Relaxed surfaces of SrFeSbO6 (P312)

Miller indices refer to the conventional cell with roughly a = 5.1 Å, c = 5.4 Å. A slab's termination, or an adsorbate's site, needn't be the most stable one. Unless it was free, the lattice is the bulk crystal's, which may come from another functional.

A (10-11) slab (4 Fe, 24 O, 4 Sb and 4 Sr atoms, net moment 2 μB), relaxed in r2SCAN with the first 15 atoms held:
36
Lattice="5.0914 0 0 -2.5457 6.9682 0 0 0 29.0177" pbc="T T F"
O -1.04 6.473 11.929
Sr 0 4.178 12.168
O 0.897 1.831 12.47
Fe 0 0.229 12.737
O 1.938 5.49 13.133
O 3.586 1.165 13.286
O 0.608 0.181 14.489
O -0.897 4.349 14.529
Sb 2.546 5.337 15.013
O 1.505 3.683 15.344
Sr 2.546 1.388 15.582
O 0.897 6.009 15.885
Fe 0 4.407 16.151
O -0.608 2.7 16.547
O -1.505 5.343 16.7
O 1.657 3.27 7.382
O -0.942 5.506 7.769
Sb 0.09 4.01 8.111
O 4.143 2.443 8.407
Sr 2.482 6.961 8.877
Fe 2.453 2.888 9.232
O 1.888 1.147 9.696
O 1.074 4.359 9.725
O 4.193 0.192 11.114
O 3.124 2.99 11.071
Sb 2.543 1.186 11.591
O 1.523 1.398 17.91
O 0.638 4.357 17.893
Sb 0.008 2.542 18.444
O 4.039 0.908 18.856
Sr 2.535 5.603 18.863
O 3.496 3.326 19.276
Fe 2.537 1.735 19.518
O 1.1 2.59 20.109
O 2.428 0.238 20.748
O -1.239 6.595 20.877

A (11-22) slab (12 Fe, 72 O, 12 Sb and 12 Sr atoms), relaxed in r2SCAN:
108
Lattice="8.8185 0 0 0 14.8372 0 0 0 27.0127" pbc="T T F"
O 4.34 2.082 7.802
O 4.34 9.5 7.803
O 2.848 0.297 8.324
O 2.848 7.716 8.324
O 6.426 0.106 8.612
O 6.426 7.525 8.612
Fe 2.996 1.953 8.986
Sr 4.616 5.806 9.045
Fe 2.996 9.372 8.986
Sr 4.616 13.224 9.045
Sb 5.845 1.796 9.149
Sb 5.845 9.214 9.149
O 2.837 3.818 9.183
O 2.837 11.236 9.183
O 6.091 3.748 9.255
O 6.091 11.167 9.255
O 8.678 4.269 9.504
O 8.678 11.688 9.504
O 1.563 1.848 10.099
O 1.563 9.266 10.099
O 4.392 1.486 10.35
O 4.392 8.905 10.35
O 7.356 1.984 10.399
O 7.356 9.403 10.399
Sb 1.456 3.803 10.584
Sr 8.719 7.369 10.643
Sb 1.456 11.221 10.584
Sr 8.719 14.788 10.643
Fe 7.364 3.799 10.669
Fe 7.364 11.217 10.669
O 7.004 5.595 11.004
O 7.004 13.013 11.004
O 1.724 5.699 11.136
O 1.724 13.117 11.136
O 4.284 5.788 11.434
O 4.284 13.207 11.434
O 8.745 3.533 11.823
O 8.745 10.951 11.823
O 6.152 3.558 12.105
O 6.152 10.976 12.105
O 2.677 3.658 12.155
O 2.677 11.076 12.155
Fe 2.88 5.45 12.575
Sb 5.829 5.44 12.61
Fe 2.88 12.868 12.575
Sb 5.829 12.858 12.61
Sr 4.367 1.855 12.749
Sr 4.367 9.273 12.749
O 2.777 7.263 12.97
O 2.777 14.681 12.97
O 6.046 7.358 13.093
O 6.046 14.777 13.093
O 8.681 0.211 13.229
O 8.681 7.629 13.229
O 4.272 5.031 13.784
O 4.272 12.449 13.784
O 1.636 5.302 13.92
O 1.636 12.721 13.92
O 7.187 5.397 14.043
O 7.187 12.816 14.043
Sr 8.776 3.387 14.263
Sr 8.776 10.805 14.263
Sb 1.42 7.22 14.403
Fe 7.29 7.21 14.437
Sb 1.42 14.639 14.403
Fe 7.29 14.629 14.437
O 7.086 1.584 14.858
O 1.743 1.684 14.908
O 7.086 9.002 14.858
O 1.743 9.102 14.908
O 4.335 1.709 15.189
O 4.335 9.127 15.189
O 8.693 6.872 15.579
O 8.693 14.29 15.579
O 6.133 6.961 15.877
O 6.133 14.38 15.877
O 2.595 7.065 16.009
O 2.595 14.484 16.009
Fe 2.954 1.443 16.343
Fe 2.954 8.861 16.343
Sb 5.865 1.439 16.429
Sr 4.309 5.291 16.37
Sb 5.865 8.857 16.429
Sr 4.309 12.709 16.37
O 2.947 3.257 16.614
O 2.947 10.676 16.614
O 8.801 3.755 16.663
O 8.801 11.174 16.663
O 5.972 3.394 16.914
O 5.972 10.812 16.914
O 4.269 0.972 17.509
O 4.269 8.391 17.509
O 7.247 1.424 17.83
O 1.681 1.493 17.758
O 7.247 8.842 17.83
O 1.681 8.912 17.758
Sb 1.436 3.446 17.863
Sb 1.436 10.864 17.863
Fe 7.406 3.288 18.026
Sr 0.207 6.854 17.968
Fe 7.406 10.706 18.026
Sr 0.207 14.273 17.968
O 2.016 5.135 18.4
O 2.016 12.554 18.4
O 7.258 4.944 18.689
O 7.258 12.363 18.689
O 8.75 3.16 19.21
O 8.75 10.578 19.21

A (10-11) slab (4 Fe, 24 O, 4 Sb and 4 Sr atoms), relaxed in r2SCAN with the first 15 atoms held:
36
Lattice="5.0914 0 0 -2.5457 6.9682 0 0 0 27.8535" pbc="T T F"
Sb 0 2.547 11.638
O 4.051 0.893 11.969
Sr 2.546 5.566 12.207
O 3.443 3.219 12.51
Fe 2.546 1.617 12.776
O -0.608 6.878 13.172
O 1.04 2.553 13.325
O 3.154 1.569 14.529
O 1.648 5.737 14.568
Sb 0 6.725 15.052
O -1.04 5.071 15.383
Sr 0 2.776 15.622
O 0.897 0.429 15.924
Fe 2.546 5.795 16.191
O 1.938 4.088 16.587
O 0.466 0.181 7.702
O -0.929 4.401 7.79
Sb 2.588 5.473 8.387
O 1.539 3.792 8.46
Sr 2.425 1.401 8.782
O 0.845 6.053 9.115
Fe -0.004 4.398 9.335
O -0.579 2.672 9.727
O -1.477 5.32 10.031
O 1.65 1.553 11.148
O 0.662 4.322 11.081
O 1.034 6.734 16.741
O -1.035 2.874 17.875
O -1.955 5.748 17.957
Sb 2.444 3.958 18.512
O 1.469 2.241 18.745
Sr 2.596 0.005 18.983
O 0.797 4.574 19.337
Fe -0.148 2.869 19.399
O 4.538 1.387 20.019
O 3.578 3.831 20.103

A (10-12) slab (10 Fe, 60 O, 10 Sb and 10 Sr atoms, net moment 2 μB), relaxed in r2SCAN with the first 36 atoms held:
90
Lattice="10.1828 0 0 0 10.3383 0 0 0 27.7939" pbc="T T F"
Fe 0 6.423 11.639
Fe 5.091 6.423 11.639
O 0.608 4.68 11.829
O 5.699 4.68 11.829
O 1.938 9.56 12.303
O 7.029 9.56 12.303
Sb 2.546 7.677 12.406
Sb 7.637 7.677 12.406
O 3.586 6.006 12.641
O 8.678 6.006 12.641
O 4.051 0.548 13.114
O 9.142 0.548 13.114
Sr 2.546 3.761 13.173
Sr 7.637 3.761 13.173
O 0.897 6.904 13.19
O 5.989 6.904 13.19
O 1.648 1.446 13.663
O 6.74 1.446 13.663
Fe 2.546 10.184 13.941
Fe 7.637 10.184 13.941
O 3.154 8.441 14.131
O 8.245 8.441 14.131
O 4.484 2.983 14.604
O 9.575 2.983 14.604
Sb 0 1.099 14.708
Sb 5.091 1.099 14.708
O 1.04 9.767 14.942
O 6.132 9.767 14.942
O 1.505 4.309 15.415
O 6.597 4.309 15.415
O 3.443 0.327 15.491
O 8.534 0.327 15.491
Sr 0 7.522 15.475
Sr 5.091 7.522 15.475
O 4.194 5.207 15.964
O 9.285 5.207 15.964
O 2.575 0.977 8.532
O 9.075 3.177 8.559
O 3.902 3.425 8.553
O 8.872 0.196 8.805
Sr 2.498 6.344 8.829
O 7.724 0.785 8.876
O 6.689 4.199 9.008
O 1.466 4.264 8.973
O 3.055 0.025 9.284
Fe 7.599 2.666 9.379
Fe 2.525 2.784 9.457
O 4.408 5.749 10.032
O 9.58 5.811 10.046
Sb 5.111 3.884 10.1
Sb 10.081 3.883 10.122
O 6.075 2.138 10.271
O 1.063 2.244 10.377
O 1.511 7.182 10.79
O 6.526 7.154 10.834
Sr 5.066 0.027 10.99
Sr 0.016 0.071 11.006
O 3.576 2.978 10.994
O 8.612 2.96 11.032
O 4.163 8.041 11.332
O 9.306 8.065 11.413
Fe 5.094 3.623 16.225
Fe 0.014 3.631 16.252
O 7.3 6.776 16.35
O 0.586 1.848 16.433
O 5.714 1.872 16.425
O 1.937 6.797 16.897
Sb 2.543 4.897 17.046
Sb 7.637 4.929 16.984
O 3.576 3.203 17.242
O 8.64 3.243 17.269
O 9.336 8.487 17.501
Sr 7.625 1.072 17.737
Sr 2.44 1.045 17.752
O 0.906 4.083 17.784
O 5.962 4.163 17.78
Fe 7.633 7.639 18.006
O 5.74 8.035 18.007
O 3.157 9.057 18.644
O 7.783 5.876 18.735
Fe 2.304 7.341 18.669
O 3.206 5.677 18.801
O 0.268 0.446 19.101
O 5.47 0.532 19.171
Sb 9.825 9.052 19.263
Sb 4.951 9.108 19.385
Sr 5.451 5.688 19.684
O 7.971 8.894 19.668
O 0.858 7.717 19.826
O 4.901 7.835 20.732

A (11-20) slab (10 Fe, 60 O, 10 Sb and 10 Sr atoms), relaxed in r2SCAN with the first 36 atoms held:
90
Lattice="8.8185 0 0 0 10.7914 0 0 0 27.9854" pbc="T T F"
Sr 0 0 11.751
Fe 2.94 2.698 11.751
Sb 5.879 2.698 11.751
Sr 0 5.396 11.751
Fe 2.94 8.094 11.751
Sb 5.879 8.094 11.751
O 4.327 1.626 12.359
O 4.327 7.022 12.359
O 1.72 1.626 12.648
O 1.72 7.022 12.648
O 7.182 1.626 12.791
O 7.182 7.022 12.791
O 2.772 3.769 13.256
O 2.772 9.165 13.256
O 6.129 3.769 13.399
O 6.129 9.165 13.399
O 8.736 3.769 13.689
O 8.736 9.165 13.689
Sr 4.409 0 14.297
Sb 1.47 2.698 14.297
Fe 7.349 2.698 14.297
Sr 4.409 5.396 14.297
Sb 1.47 8.094 14.297
Fe 7.349 8.094 14.297
O 8.736 1.626 14.904
O 8.736 7.022 14.904
O 6.129 1.626 15.194
O 6.129 7.022 15.194
O 2.772 1.626 15.337
O 2.772 7.022 15.337
O 7.182 3.769 15.802
O 7.182 9.165 15.802
O 1.72 3.769 15.945
O 1.72 9.165 15.945
O 4.327 3.769 16.234
O 4.327 9.165 16.234
O 5.924 4.194 7.556
O 5.925 9.591 7.558
O 6.228 2.976 7.787
O 6.231 8.373 7.786
O 2.817 3.701 8.169
O 2.818 9.096 8.168
O 8.676 3.788 8.574
O 8.677 9.185 8.575
Sb 1.513 2.903 9.215
Sb 1.513 8.298 9.214
Fe 7.453 2.683 9.272
Sr 4.339 5.347 9.339
Fe 7.454 8.079 9.272
Sr 4.338 10.743 9.339
O 0.128 1.561 9.626
O 0.128 6.957 9.626
O 6.184 1.591 10.092
O 6.184 6.988 10.092
O 2.799 1.691 10.212
O 2.799 7.086 10.212
O 7.081 3.871 10.736
O 7.082 9.267 10.736
O 1.705 3.82 10.922
O 1.705 9.216 10.922
O 4.324 3.772 11.156
O 4.324 9.167 11.156
Sr 8.75 0.08 16.78
Fe 2.962 2.707 16.813
Sr 8.75 5.476 16.78
Fe 2.962 8.103 16.813
Sb 5.898 2.707 16.873
Sb 5.898 8.103 16.873
O 4.297 1.688 17.523
O 4.297 7.083 17.523
O 7.096 1.545 17.892
O 7.096 6.941 17.893
O 1.756 1.946 18.066
O 1.756 7.342 18.066
O 6.024 3.813 18.513
O 6.023 9.209 18.513
O 8.578 4.072 18.811
O 8.578 9.468 18.811
Sr 4.726 0.2 19.388
Sr 4.729 5.597 19.388
Fe 7.242 2.743 19.491
Sb 1.251 3.119 19.493
Fe 7.241 8.14 19.491
Sb 1.251 8.514 19.493
O 2.749 4.125 19.9
O 2.748 9.52 19.901
O 6.118 1.974 20.447
O 6.117 7.373 20.448
O 8.782 2.121 20.484
O 8.781 7.517 20.484
